Relaxed point defects in Bi2TeO5 (Aem2)

Each is one defect in a periodic cell, named by the atoms that it adds and removes. Nearby atoms may have rearranged, and its site needn't be the most stable one. Unless it was free, the lattice is the bulk crystal's, which may come from another functional.

Cr in place of one Te atom (Bi24CrO60Te11), loosely relaxed in r2SCAN+rVV10:
96
Lattice="-11.5418 0 0 0 8.2209 8.2457 0 8.2209 -8.2457" pbc="T T T"
O -8.652 8.921 -7.462
O -11.494 8.296 -6.882
Te -4.225 9.646 -5.849
Bi -1.238 6.953 -5.715
Bi -10.258 9.7 -5.707
Te -7.37 6.892 -5.631
O -9.157 6.775 -5.118
O -2.577 8.985 -5.075
O -6.617 5.502 -4.618
O -0.118 10.947 -4.478
O -11.444 5.591 -4.298
O -0.071 8.274 -4.176
O -3.323 5.619 -4.109
O -7.025 10.678 -3.958
O -2.46 12.053 -3.722
O -9.148 3.857 -3.533
Te -4.268 6.907 -3.112
O -7.265 8.116 -3.12
Bi -1.393 9.752 -3.071
Bi -10.354 6.985 -2.952
Bi -7.174 4.034 -2.873
Bi -4.346 12.353 -2.938
Bi -1.272 4.184 -2.826
Cr -7.643 9.678 -2.803
O -9.302 9.8 -2.803
Bi -10.245 12.373 -2.792
O -2.806 7.568 -2.146
O -5.041 5.822 -1.791
O -6.439 13.996 -1.813
O -4.869 2.514 -1.69
O -0.073 5.64 -1.693
O -0.02 11.059 -1.658
O -11.369 13.851 -1.685
O -3.433 13.876 -1.678
O -0.052 2.775 -1.644
O -8.118 5.546 -1.389
O -0.089 8.331 -1.44
O -8.141 2.525 -1.279
O -7.074 10.09 -1.308
O -3.483 10.874 -1.285
O -9.137 12.575 -0.86
O -2.307 4.438 -0.842
Te -7.307 6.898 -0.373
Te -4.096 15.064 -0.333
Te -7.198 1.299 -0.218
Bi -1.163 1.369 -0.207
Bi -4.242 4.167 -0.161
Bi -1.308 6.832 -0.246
Te -4.265 9.524 -0.246
Bi -10.399 9.668 -0.249
Bi -7.181 12.43 -0.161
Bi -10.147 15.047 -0.225
Bi -10.171 4.155 -0.061
Bi -1.285 12.463 -0.04
O -2.361 15.328 0.306
O -8.92 7.478 0.367
O -2.732 8.955 0.641
O -4.716 13.808 0.895
O -6.428 2.51 1.006
O -0.089 10.96 1.018
O -7.771 14.16 1.031
O -11.352 2.698 1.064
O -11.404 5.58 1.066
O -6.652 5.857 1.07
O -5.022 10.576 1.124
O -0.014 13.783 1.133
O -3.275 2.632 1.212
O -11.512 8.325 1.298
O -3.312 5.738 1.462
O -8.083 11.136 1.565
O -9.121 3.855 1.943
O -2.297 12.045 1.945
Te -7.295 9.646 2.394
Bi -7.154 4.173 2.504
Bi -10.318 6.971 2.529
Te -4.24 6.967 2.519
Bi -1.296 9.8 2.502
Bi -1.309 4.171 2.617
Bi -4.265 12.268 2.608
Bi -10.144 12.505 2.753
O -8.867 9.063 3.235
O -2.804 7.614 3.501
O -0.166 5.614 3.808
O -4.976 5.759 3.769
O -11.411 11.003 3.781
O -6.473 10.49 3.858
O -8.141 5.595 4.123
O -11.469 8.293 4.064
O -3.346 10.759 4.136
Te -7.25 6.891 5.154
Bi -10.167 9.785 5.215
Bi -1.166 7.004 5.323
Te -4.195 9.534 5.269
O -8.732 7.484 6.118
O -2.624 9.035 6.144
O -11.418 8.285 6.848

Cr in place of one Te atom (Bi24CrO60Te11, charge -2, atomic moments summing to 1.8 μB), loosely relaxed in r2SCAN+rVV10:
96
Lattice="-11.5418 0 0 0 8.2209 8.2457 0 8.2209 -8.2457" pbc="T T T"
O -0.015 8.155 -6.874
Te -4.196 9.595 -5.84
Bi -1.275 6.727 -5.743
Te -7.367 7.004 -5.697
Bi -10.268 9.492 -5.683
O -9.037 7.38 -4.96
O -2.642 9.057 -4.964
O -4.765 10.91 -4.646
O -7.903 10.428 -4.501
O -11.442 5.471 -4.432
O -0.116 10.835 -4.416
O -6.599 5.98 -4.306
O -3.477 5.661 -4.073
O -11.533 8.153 -4.109
O -9.174 4.316 -3.593
O -2.36 12.579 -3.562
Bi -10.206 6.731 -2.979
Te -4.316 6.975 -3.036
Bi -1.329 4.078 -2.856
Bi -7.228 4.178 -2.903
Bi -1.204 9.524 -2.921
Bi -4.328 12.375 -2.908
Bi -9.921 12.078 -2.762
Cr -7.892 10.096 -2.748
O -2.757 7.503 -2.146
O -8.787 8.741 -2.095
O -4.983 2.526 -1.764
O -0.192 2.64 -1.714
O -0.137 5.497 -1.72
O -5.078 5.915 -1.687
O -6.673 10.798 -1.681
O -6.439 14.165 -1.651
O -11.361 10.837 -1.625
O -11.526 13.722 -1.597
O -8.163 2.58 -1.38
O -0.05 8.141 -1.379
O -3.383 10.804 -1.409
O -8.116 5.592 -1.306
O -3.424 13.833 -1.299
O -2.423 4.421 -0.906
O -9.134 12.738 -0.791
Te -7.25 1.318 -0.336
Bi -1.343 6.658 -0.269
Te -7.278 6.949 -0.307
Te -4.292 9.574 -0.319
Bi -10.197 14.872 -0.285
Te -4.234 15.171 -0.274
Bi -1.192 1.266 -0.18
Bi -4.349 4.166 -0.155
Bi -10.271 9.426 -0.213
Bi -10.183 4.053 -0.067
Bi -1.253 12.274 -0.121
Bi -7.148 12.397 -0.139
O -8.855 7.424 0.597
O -2.809 8.948 0.623
O -2.661 15.675 0.601
O -8.709 0.721 0.654
O -6.463 2.464 0.932
O -11.338 2.591 1.028
O -11.432 5.462 1.023
O -6.49 5.892 1.035
O -4.993 10.733 0.991
O -3.363 2.498 1.146
O -0.129 10.833 1.082
O -0.051 13.666 1.104
O -5.005 14.15 1.109
O -8.154 10.821 1.296
O -11.537 8.128 1.374
O -3.413 5.569 1.505
O -8.078 13.853 1.512
O -9.148 4.194 1.872
O -2.379 12.545 1.879
Te -7.319 9.568 2.416
Bi -10.28 6.72 2.508
Te -4.283 6.92 2.48
Bi -7.199 3.964 2.6
Bi -1.221 9.51 2.552
Bi -4.31 12.401 2.57
Bi -1.337 4.031 2.728
Bi -10.215 12.286 2.666
O -8.862 8.996 3.286
O -2.772 7.523 3.39
O -0.242 5.59 3.681
O -6.616 10.698 3.741
O -11.404 10.857 3.814
O -5.033 5.894 3.874
O -11.536 8.17 4.108
O -3.373 10.818 4.097
O -8.053 5.436 4.281
Te -7.265 6.874 5.181
Te -4.26 9.579 5.194
Bi -1.301 6.68 5.272
Bi -10.318 9.523 5.311
O -8.815 7.446 6.065
O -2.78 8.973 6.141
O -11.472 8.203 6.832

Cr in place of one Te atom (Bi24CrO60Te11, charge -1, atomic moments summing to 0.9 μB), loosely relaxed in r2SCAN+rVV10:
96
Lattice="-11.5418 0 0 0 8.2209 8.2457 0 8.2209 -8.2457" pbc="T T T"
O -8.655 8.897 -7.481
O -11.508 8.178 -6.863
Te -4.168 9.526 -5.956
Te -7.339 6.944 -5.685
Bi -1.284 6.884 -5.712
Bi -10.235 9.498 -5.659
O -2.5 8.928 -5.18
O -9.099 7.161 -5.087
O -11.443 5.498 -4.392
O -6.593 5.738 -4.436
O -0.11 10.865 -4.447
O -8.41 10.835 -4.197
O -3.419 5.546 -4.051
O -11.534 8.17 -4.124
O -5.889 10.969 -3.735
O -2.455 12.297 -3.681
O -7.074 8.45 -3.576
O -9.192 4.387 -3.542
Cr -7.222 10.046 -3.177
Te -4.333 6.906 -3.122
Bi -10.229 6.654 -3.039
Bi -1.272 9.571 -2.99
Bi -1.354 4.099 -2.86
Bi -7.218 4.165 -2.865
Bi -10.255 12.345 -2.845
Bi -4.329 12.473 -2.784
O -2.83 7.525 -2.175
O -5.136 5.896 -1.753
O -4.956 2.501 -1.683
O -0.198 2.655 -1.718
O -0.137 5.549 -1.747
O -11.413 10.887 -1.727
O -11.438 13.776 -1.692
O -6.521 14.046 -1.688
O -7.49 10.382 -1.541
O -0.126 8.251 -1.4
O -8.206 2.593 -1.262
O -8.094 5.591 -1.281
O -3.373 13.934 -1.347
O -3.335 10.829 -1.238
O -2.417 4.489 -0.926
O -9.229 12.689 -0.825
Bi -1.388 6.711 -0.312
Te -7.249 6.939 -0.285
Te -4.275 9.526 -0.278
Te -7.235 1.353 -0.235
Bi -10.404 9.515 -0.177
Bi -7.289 12.34 -0.168
Bi -10.165 14.892 -0.221
Te -4.101 15.232 -0.151
Bi -1.172 1.294 -0.149
Bi -10.182 4.109 -0.075
Bi -4.324 4.161 -0.132
Bi -1.341 12.341 -0.05
O -2.345 15.504 0.448
O -8.843 7.468 0.561
O -2.867 8.823 0.714
O -11.244 2.596 1.039
O -11.477 5.535 1.007
O -5.079 10.62 1.031
O -0.13 10.843 1
O -6.505 2.518 1.051
O -3.286 2.581 1.11
O -6.472 5.922 1.089
O -0.059 13.68 1.111
O -4.762 14.035 1.139
O -7.984 13.867 1.333
O -11.492 8.238 1.353
O -3.381 5.612 1.519
O -8.238 10.888 1.458
O -9.173 4.448 1.85
O -2.353 12.121 1.911
Bi -10.233 6.71 2.452
Te -4.275 6.921 2.524
Te -7.333 9.567 2.452
Bi -1.245 9.6 2.547
Bi -4.307 12.284 2.598
Bi -7.254 4.124 2.68
Bi -1.335 4.062 2.685
Bi -10.192 12.367 2.673
O -8.818 8.915 3.372
O -2.777 7.518 3.466
O -0.152 5.517 3.808
O -6.596 10.632 3.814
O -11.356 10.881 3.753
O -5.049 5.816 3.856
O -0.037 8.237 4.127
O -8.17 5.637 4.213
O -3.363 10.754 4.18
Te -7.285 6.93 5.244
Bi -1.276 6.861 5.315
Te -4.252 9.533 5.284
Bi -10.312 9.557 5.315
O -8.809 7.508 6.16
O -2.745 8.943 6.212
O -11.477 8.197 6.845

Cr in place of one Te atom (Bi24CrO60Te11, charge +1, atomic moments summing to 0.9 μB), loosely relaxed in r2SCAN+rVV10:
96
Lattice="-11.5418 0 0 0 8.2209 8.2457 0 8.2209 -8.2457" pbc="T T T"
O -3.038 7.682 -7.462
O -0.113 8.251 -6.871
Te -7.431 6.865 -5.778
Te -4.386 9.418 -5.768
Bi -1.369 6.785 -5.708
Bi -10.385 9.545 -5.688
O -9.176 7.11 -5.148
O -3.022 8.822 -4.68
O -6.635 5.665 -4.573
O -0.274 10.812 -4.49
O -11.535 5.49 -4.433
O -5.287 10.513 -4.355
O -3.36 5.643 -4.058
O -0.084 8.155 -4.125
O -8.039 10.908 -4.112
O -7.003 8.377 -3.692
O -9.232 4.362 -3.552
O -2.35 12.512 -3.573
Cr -6.766 9.97 -3.38
Bi -10.31 6.662 -3.056
Te -4.267 6.889 -2.982
Bi -7.244 4.168 -2.892
Bi -1.285 9.553 -2.911
Bi -1.395 4.071 -2.799
Bi -10.172 12.32 -2.822
Bi -4.259 12.495 -2.816
O -2.779 7.481 -2.025
O -6.515 10.442 -1.82
O -11.404 10.874 -1.758
O -0.138 2.665 -1.709
O -0.201 5.554 -1.717
O -4.981 5.698 -1.689
O -11.323 13.777 -1.698
O -6.573 13.93 -1.713
O -5.033 2.361 -1.646
O -8.201 2.595 -1.409
O -0.017 8.273 -1.375
O -3.403 10.87 -1.333
O -3.359 13.924 -1.265
O -8.144 5.612 -1.249
O -9.139 12.106 -0.892
O -2.394 3.907 -0.808
Te -7.386 1.36 -0.26
Te -7.232 6.956 -0.308
Te -4.395 15.157 -0.267
Bi -1.317 1.476 -0.245
Bi -1.242 6.907 -0.191
Te -4.196 9.562 -0.244
Bi -10.316 9.694 -0.175
Bi -10.324 15.132 -0.156
Bi -10.207 4.124 -0.083
Bi -4.357 4.087 -0.127
Bi -7.226 12.31 -0.115
Bi -1.353 12.35 -0.071
O -8.967 0.859 0.593
O -8.745 7.586 0.596
O -2.622 9.045 0.608
O -6.674 2.512 1.046
O -11.388 5.593 1.004
O -0.094 10.934 1.043
O -0.218 13.833 1.023
O -5.105 13.998 1.016
O -11.399 2.714 1.083
O -6.468 5.95 1.082
O -4.948 10.657 1.089
O -8.119 13.804 1.228
O -11.449 8.283 1.35
O -3.413 5.617 1.376
O -8.246 10.807 1.527
O -3.496 2.592 1.647
O -9.165 4.418 1.873
O -2.388 12.493 1.873
Bi -10.161 6.741 2.476
Te -4.185 6.929 2.465
Te -7.277 9.54 2.521
Bi -7.226 4.213 2.586
Bi -1.175 9.552 2.595
Bi -4.33 12.353 2.611
Bi -1.337 4.134 2.666
Bi -10.187 12.381 2.682
O -2.573 7.423 3.282
O -8.693 8.834 3.505
O -0.061 5.515 3.774
O -4.935 5.889 3.849
O -6.567 10.669 3.848
O -11.28 10.855 3.77
O -11.525 8.208 4.116
O -8.191 5.705 4.17
O -3.412 10.856 4.188
Bi -1.224 6.766 5.245
Te -4.267 9.548 5.229
Te -7.301 6.927 5.273
Bi -10.272 9.552 5.327
O -2.725 8.96 6.112
O -8.792 7.496 6.229
O -0.047 8.235 6.878

Cr in place of one Te atom (Bi24CrO60Te11, charge +2), loosely relaxed in HSE06:
96
Lattice="-11.5418 0 0 0 8.2209 8.2457 0 8.2209 -8.2457" pbc="T T T"
O -3.428 7.919 -7.369
O -0.075 8.212 -6.862
Te -4.237 9.22 -5.999
Bi -1.292 6.753 -5.699
Te -7.431 6.876 -5.723
Bi -10.391 9.528 -5.715
O -9.108 7.227 -5.011
O -2.999 8.741 -4.743
O -11.496 5.486 -4.496
O -6.644 5.711 -4.497
O -0.32 10.757 -4.539
O -5.337 10.623 -4.221
O -0.104 8.109 -4.113
O -8.001 10.743 -4.059
O -3.29 5.595 -3.96
O -9.221 4.381 -3.618
O -2.364 12.508 -3.579
O -6.78 8.502 -3.407
Cr -6.678 10.087 -3.36
Bi -10.338 6.644 -3.063
Te -4.261 6.843 -2.959
Bi -7.266 4.164 -2.901
Bi -1.285 9.543 -2.938
Bi -1.416 4.05 -2.821
Bi -10.147 12.314 -2.788
Bi -4.251 12.482 -2.793
O -2.866 7.547 -1.956
O -0.119 2.652 -1.774
O -0.305 5.579 -1.782
O -6.51 10.612 -1.83
O -11.386 10.847 -1.805
O -11.264 13.804 -1.765
O -5.032 2.393 -1.686
O -4.971 5.669 -1.663
O -6.504 14.004 -1.635
O -8.274 2.588 -1.391
O -0.067 8.279 -1.355
O -8.126 5.637 -1.272
O -3.344 10.851 -1.258
O -3.433 14.017 -1.173
O -2.39 3.842 -0.879
O -9.135 12.155 -0.889
Te -7.39 1.398 -0.267
Bi -1.258 1.512 -0.311
Te -7.222 6.919 -0.274
Te -4.633 15.165 -0.326
Bi -4.327 4.04 -0.154
Bi -1.279 6.886 -0.222
Te -4.225 9.59 -0.201
Bi -10.394 9.673 -0.182
Bi -10.317 15.116 -0.192
Bi -10.194 4.139 -0.082
Bi -1.405 12.364 -0.058
Bi -7.266 12.339 -0.044
O -8.703 7.596 0.607
O -8.864 0.794 0.679
O -2.767 8.942 0.737
O -6.673 2.603 0.975
O -11.337 2.677 1.012
O -11.381 5.605 0.964
O -0.228 10.872 0.982
O -0.218 13.824 0.976
O -5.243 14.067 1.024
O -6.493 5.87 1.112
O -4.958 10.731 1.1
O -8.158 13.839 1.316
O -3.404 5.572 1.402
O -11.477 8.257 1.36
O -3.418 2.483 1.533
O -8.243 10.818 1.551
O -9.146 4.418 1.828
O -2.429 12.529 1.836
Bi -7.21 4.246 2.499
Bi -10.206 6.73 2.451
Te -4.174 6.868 2.491
Te -7.258 9.557 2.524
Bi -1.191 9.515 2.588
Bi -4.326 12.347 2.636
Bi -1.369 4.106 2.702
Bi -10.17 12.325 2.676
O -2.602 7.395 3.331
O -8.621 8.799 3.522
O -0.093 5.505 3.737
O -11.228 10.781 3.701
O -6.556 10.697 3.83
O -4.926 5.807 3.854
O -11.518 8.168 4.112
O -3.446 10.834 4.12
O -8.14 5.628 4.249
Bi -1.208 6.76 5.224
Te -4.264 9.561 5.221
Te -7.27 6.909 5.276
Bi -10.259 9.519 5.289
O -2.72 9.011 6.086
O -8.714 7.521 6.258
O 0 8.238 6.869

Cr in place of one Te atom (Bi24CrO60Te11, charge +1, atomic moments summing to 0.9 μB), loosely relaxed in HSE06:
96
Lattice="-11.5418 0 0 0 8.2209 8.2457 0 8.2209 -8.2457" pbc="T T T"
O -3.063 7.677 -7.437
O -0.102 8.248 -6.852
Te -7.436 6.864 -5.752
Te -4.373 9.441 -5.75
Bi -1.353 6.793 -5.728
Bi -10.39 9.547 -5.711
O -9.159 7.116 -5.104
O -3.052 8.801 -4.647
O -11.516 5.492 -4.483
O -6.654 5.675 -4.545
O -0.326 10.77 -4.542
O -5.255 10.546 -4.375
O -7.995 10.873 -4.155
O -0.085 8.144 -4.104
O -3.367 5.632 -4.026
O -6.939 8.425 -3.692
O -9.223 4.341 -3.584
O -2.367 12.504 -3.6
Cr -6.728 9.993 -3.407
Bi -10.349 6.655 -3.076
Te -4.271 6.866 -2.956
Bi -7.257 4.161 -2.89
Bi -1.268 9.551 -2.927
Bi -1.442 4.072 -2.792
Bi -10.126 12.312 -2.805
Bi -4.257 12.497 -2.804
O -2.821 7.491 -1.985
O -6.491 10.499 -1.869
O -0.192 2.631 -1.78
O -0.28 5.58 -1.769
O -11.346 10.837 -1.816
O -11.255 13.803 -1.763
O -4.976 5.677 -1.671
O -6.567 13.921 -1.693
O -5.051 2.411 -1.649
O -8.21 2.596 -1.374
O -8.135 5.639 -1.252
O -0.034 8.275 -1.346
O -3.391 10.869 -1.296
O -3.395 13.924 -1.253
O -9.114 12.118 -0.916
O -2.42 3.914 -0.849
Bi -1.289 1.467 -0.266
Te -7.219 6.942 -0.287
Te -7.376 1.375 -0.244
Bi -1.249 6.895 -0.216
Te -4.206 9.581 -0.22
Bi -10.352 9.685 -0.176
Bi -10.328 15.121 -0.185
Te -4.402 15.149 -0.238
Bi -10.174 4.133 -0.074
Bi -4.354 4.09 -0.124
Bi -7.231 12.333 -0.104
Bi -1.396 12.357 -0.051
O -8.904 0.817 0.647
O -8.689 7.613 0.632
O -2.681 9.01 0.664
O -11.334 5.628 0.944
O -6.665 2.538 1.041
O -11.341 2.684 1.021
O -0.167 10.904 0.994
O -0.268 13.862 0.965
O -5.111 13.989 1.034
O -6.45 5.923 1.076
O -4.952 10.681 1.101
O -8.102 13.837 1.228
O -3.406 5.616 1.406
O -11.455 8.28 1.373
O -8.252 10.82 1.55
O -3.464 2.589 1.664
O -9.143 4.414 1.83
O -2.42 12.489 1.845
Bi -10.177 6.744 2.451
Te -4.186 6.911 2.491
Te -7.288 9.565 2.538
Bi -7.225 4.214 2.568
Bi -1.176 9.547 2.581
Bi -4.338 12.356 2.618
Bi -1.375 4.116 2.692
Bi -10.164 12.366 2.702
O -2.611 7.442 3.328
O -8.665 8.828 3.534
O -0.099 5.53 3.721
O -11.224 10.807 3.706
O -6.581 10.703 3.847
O -4.925 5.87 3.867
O -11.531 8.203 4.134
O -8.179 5.688 4.198
O -3.426 10.833 4.195
Bi -1.204 6.758 5.221
Te -7.289 6.904 5.292
Bi -10.281 9.553 5.299
Te -4.29 9.568 5.26
O -2.797 8.947 6.17
O -8.74 7.514 6.267
O -0.03 8.236 6.895

Cr in place of one Te atom (Bi24CrO60Te11), loosely relaxed in HSE06:
96
Lattice="-11.5418 0 0 0 8.2209 8.2457 0 8.2209 -8.2457" pbc="T T T"
O -8.61 8.939 -7.416
O -11.508 8.303 -6.871
Te -4.227 9.654 -5.836
Bi -1.235 6.952 -5.736
Bi -10.274 9.696 -5.734
Te -7.364 6.878 -5.634
O -9.133 6.81 -5.094
O -2.611 8.955 -5.04
O -6.63 5.502 -4.61
O -0.156 10.928 -4.529
O -11.433 5.594 -4.331
O -0.083 8.264 -4.162
O -3.329 5.634 -4.088
O -7.064 10.672 -3.978
O -2.479 12.064 -3.758
O -9.145 3.866 -3.55
Te -4.278 6.896 -3.082
O -7.172 8.15 -3.12
Bi -1.39 9.751 -3.11
Bi -10.376 6.971 -2.971
Bi -7.188 4.047 -2.872
Bi -4.34 12.367 -2.931
Bi -1.304 4.189 -2.825
O -9.241 9.749 -2.763
Cr -7.597 9.678 -2.808
Bi -10.207 12.346 -2.759
O -2.846 7.573 -2.103
O -5.045 5.804 -1.778
O -11.306 13.877 -1.753
O -6.432 13.938 -1.798
O -4.885 2.523 -1.684
O -0.102 2.746 -1.719
O -0.136 5.667 -1.739
O -11.539 11.052 -1.684
O -3.447 13.875 -1.661
O -8.116 5.568 -1.369
O -0.1 8.322 -1.421
O -6.986 10.134 -1.359
O -8.133 2.533 -1.261
O -3.476 10.856 -1.275
O -2.331 4.423 -0.882
O -9.121 12.541 -0.878
Te -7.293 6.904 -0.364
Bi -1.314 6.833 -0.27
Bi -10.425 9.655 -0.262
Bi -10.163 15.05 -0.252
Te -4.1 15.059 -0.323
Te -7.191 1.337 -0.189
Bi -1.156 1.379 -0.242
Bi -4.238 4.145 -0.159
Te -4.272 9.538 -0.225
Bi -10.151 4.163 -0.056
Bi -7.19 12.417 -0.131
Bi -1.308 12.454 -0.026
O -2.393 15.35 0.332
O -8.865 7.507 0.417
O -2.783 8.93 0.692
O -4.718 13.825 0.914
O -6.418 2.552 1.015
O -11.296 2.671 1.003
O -11.371 5.598 1.017
O -0.153 10.921 0.962
O -6.624 5.864 1.062
O -5.019 10.604 1.126
O -0.035 13.791 1.084
O -7.786 14.133 1.056
O -3.27 2.607 1.214
O -11.517 8.326 1.32
O -3.306 5.727 1.491
O -8.101 11.089 1.579
O -9.096 3.92 1.881
O -2.314 12.058 1.914
Te -7.289 9.645 2.439
Bi -7.151 4.209 2.482
Te -4.238 6.95 2.533
Bi -10.34 6.959 2.509
Bi -1.29 9.789 2.483
Bi -1.341 4.174 2.623
Bi -4.259 12.275 2.608
Bi -10.119 12.521 2.774
O -8.812 9.014 3.304
O -2.846 7.621 3.54
O -0.236 5.657 3.743
O -11.355 10.976 3.708
O -4.971 5.743 3.774
O -6.476 10.514 3.88
O -8.142 5.612 4.145
O -11.472 8.298 4.087
O -3.355 10.768 4.153
Te -7.236 6.858 5.198
Bi -10.184 9.788 5.185
Bi -1.163 7.002 5.3
Te -4.204 9.557 5.278
O -8.669 7.489 6.187
O -2.678 9.013 6.179
O -11.421 8.279 6.86

Cr in place of one Te atom (Bi24CrO60Te11, charge -1, atomic moments summing to 0.9 μB), relaxed in HSE06:
96
Lattice="-11.5418 0 0 0 8.2209 8.2457 0 8.2209 -8.2457" pbc="T T T"
O -8.62 8.882 -7.45
O -11.524 8.196 -6.863
Te -4.183 9.522 -5.942
Te -7.342 6.929 -5.661
Bi -1.295 6.911 -5.741
Bi -10.251 9.518 -5.692
O -2.56 8.879 -5.135
O -9.081 7.165 -5.049
O -0.147 10.857 -4.508
O -11.428 5.514 -4.421
O -6.602 5.715 -4.436
O -8.387 10.813 -4.196
O -11.536 8.183 -4.111
O -3.422 5.555 -4.031
O -5.875 10.962 -3.651
O -2.489 12.226 -3.724
O -9.186 4.354 -3.56
O -7.03 8.481 -3.521
Bi -10.269 6.674 -3.059
Te -4.336 6.889 -3.085
Cr -7.215 10.051 -3.132
Bi -1.259 9.593 -3.025
Bi -1.395 4.105 -2.858
Bi -7.23 4.168 -2.866
Bi -10.212 12.351 -2.823
Bi -4.321 12.48 -2.781
O -2.86 7.521 -2.128
O -0.226 2.638 -1.79
O -0.209 5.58 -1.803
O -11.325 10.834 -1.801
O -11.407 13.798 -1.753
O -4.959 2.523 -1.695
O -5.131 5.87 -1.736
O -6.519 14.006 -1.681
O -7.532 10.401 -1.526
O -0.142 8.248 -1.371
O -8.209 2.567 -1.251
O -8.092 5.611 -1.269
O -3.376 13.945 -1.329
O -3.342 10.817 -1.221
O -2.424 4.437 -0.945
O -9.222 12.697 -0.85
Bi -1.385 6.714 -0.335
Bi -10.204 14.907 -0.253
Bi -1.163 1.316 -0.191
Te -7.234 1.358 -0.215
Te -7.223 6.908 -0.247
Bi -10.417 9.509 -0.184
Te -4.273 9.535 -0.249
Bi -7.305 12.343 -0.151
Bi -10.139 4.12 -0.073
Bi -4.308 4.124 -0.121
Te -4.103 15.223 -0.139
Bi -1.364 12.359 -0.029
O -2.382 15.555 0.483
O -8.781 7.484 0.613
O -2.892 8.818 0.746
O -11.41 5.57 0.947
O -0.192 10.81 0.927
O -11.201 2.58 0.969
O -5.067 10.645 1.038
O -6.522 2.533 1.055
O -3.283 2.548 1.121
O -6.466 5.879 1.108
O -0.089 13.7 1.068
O -4.753 14.043 1.156
O -7.967 13.891 1.328
O -11.471 8.249 1.38
O -3.373 5.611 1.536
O -8.254 10.876 1.476
O -9.148 4.398 1.827
O -2.366 12.156 1.882
Bi -10.245 6.719 2.42
Te -4.274 6.898 2.537
Te -7.324 9.588 2.468
Bi -1.225 9.597 2.531
Bi -4.302 12.3 2.594
Bi -7.257 4.092 2.696
Bi -1.37 4.077 2.691
Bi -10.165 12.398 2.696
O -8.748 8.888 3.421
O -2.826 7.544 3.501
O -0.223 5.567 3.744
O -11.297 10.857 3.678
O -6.6 10.676 3.803
O -5.025 5.797 3.868
O -0.039 8.252 4.132
O -8.158 5.633 4.225
O -3.367 10.746 4.176
Te -7.272 6.9 5.266
Bi -1.257 6.873 5.284
Bi -10.313 9.576 5.284
Te -4.263 9.551 5.284
O -8.757 7.508 6.197
O -2.804 8.931 6.241
O -11.47 8.205 6.843

Cr in place of one Te atom (Bi24CrO60Te11, charge -2, atomic moments summing to 1.8 μB), relaxed in HSE06:
96
Lattice="-11.5418 0 0 0 8.2209 8.2457 0 8.2209 -8.2457" pbc="T T T"
O -8.659 8.914 -7.541
O -0.016 8.167 -6.858
Bi -1.254 6.734 -5.775
Te -4.2 9.604 -5.814
Te -7.372 6.972 -5.69
Bi -10.276 9.503 -5.709
O -8.996 7.421 -4.914
O -2.691 9.038 -4.908
O -4.774 10.922 -4.64
O -11.397 5.505 -4.489
O -7.9 10.461 -4.457
O -0.151 10.825 -4.455
O -6.607 5.947 -4.309
O -3.463 5.669 -4.07
O -11.519 8.169 -4.092
O -9.166 4.283 -3.623
O -2.367 12.551 -3.582
Bi -10.222 6.754 -3.004
Te -4.316 6.945 -3.016
Bi -7.239 4.175 -2.903
Bi -1.19 9.533 -2.936
Bi -4.323 12.365 -2.904
Bi -1.369 4.087 -2.841
Bi -9.907 12.075 -2.764
Cr -7.861 10.081 -2.718
O -2.801 7.509 -2.096
O -8.787 8.764 -2.029
O -4.981 2.554 -1.766
O -0.244 2.62 -1.77
O -0.192 5.531 -1.78
O -5.076 5.866 -1.695
O -11.32 10.808 -1.674
O -6.657 10.844 -1.681
O -11.477 13.74 -1.679
O -6.434 14.134 -1.644
O -8.172 2.561 -1.353
O -0.049 8.144 -1.357
O -3.379 10.783 -1.393
O -8.131 5.606 -1.302
O -3.411 13.843 -1.294
O -2.435 4.386 -0.931
O -9.124 12.734 -0.826
Te -7.252 1.325 -0.312
Bi -1.322 6.671 -0.291
Te -7.282 6.935 -0.294
Te -4.295 9.584 -0.299
Bi -10.211 14.867 -0.331
Te -4.229 15.154 -0.264
Bi -1.184 1.279 -0.201
Bi -4.343 4.153 -0.157
Bi -10.269 9.436 -0.235
Bi -10.147 4.055 -0.058
Bi -1.278 12.287 -0.111
Bi -7.162 12.387 -0.142
O -8.812 7.457 0.643
O -2.695 15.703 0.63
O -2.859 8.925 0.666
O -6.47 2.475 0.939
O -11.293 2.569 0.972
O -11.367 5.502 0.968
O -6.49 5.879 1.028
O -4.975 10.763 0.988
O -0.193 10.816 1.028
O -0.091 13.696 1.043
O -4.99 14.126 1.106
O -3.368 2.488 1.178
O -8.143 10.792 1.306
O -11.534 8.135 1.394
O -3.407 5.579 1.517
O -8.11 13.85 1.524
O -9.124 4.158 1.837
O -2.391 12.533 1.837
Te -7.305 9.575 2.443
Bi -10.29 6.734 2.484
Te -4.291 6.899 2.497
Bi -1.215 9.526 2.525
Bi -7.202 3.949 2.607
Bi -4.299 12.401 2.56
Bi -1.371 4.036 2.75
Bi -10.197 12.297 2.681
O -8.806 8.977 3.339
O -2.829 7.55 3.431
O -0.286 5.618 3.626
O -6.61 10.725 3.74
O -11.366 10.836 3.762
O -5.027 5.862 3.879
O 0.001 8.173 4.126
O -3.378 10.8 4.108
O -8.067 5.432 4.304
Bi -1.28 6.699 5.248
Te -7.259 6.843 5.201
Te -4.269 9.593 5.211
Bi -10.339 9.536 5.292
O -8.763 7.465 6.109
O -2.836 8.96 6.185
O -11.471 8.212 6.847
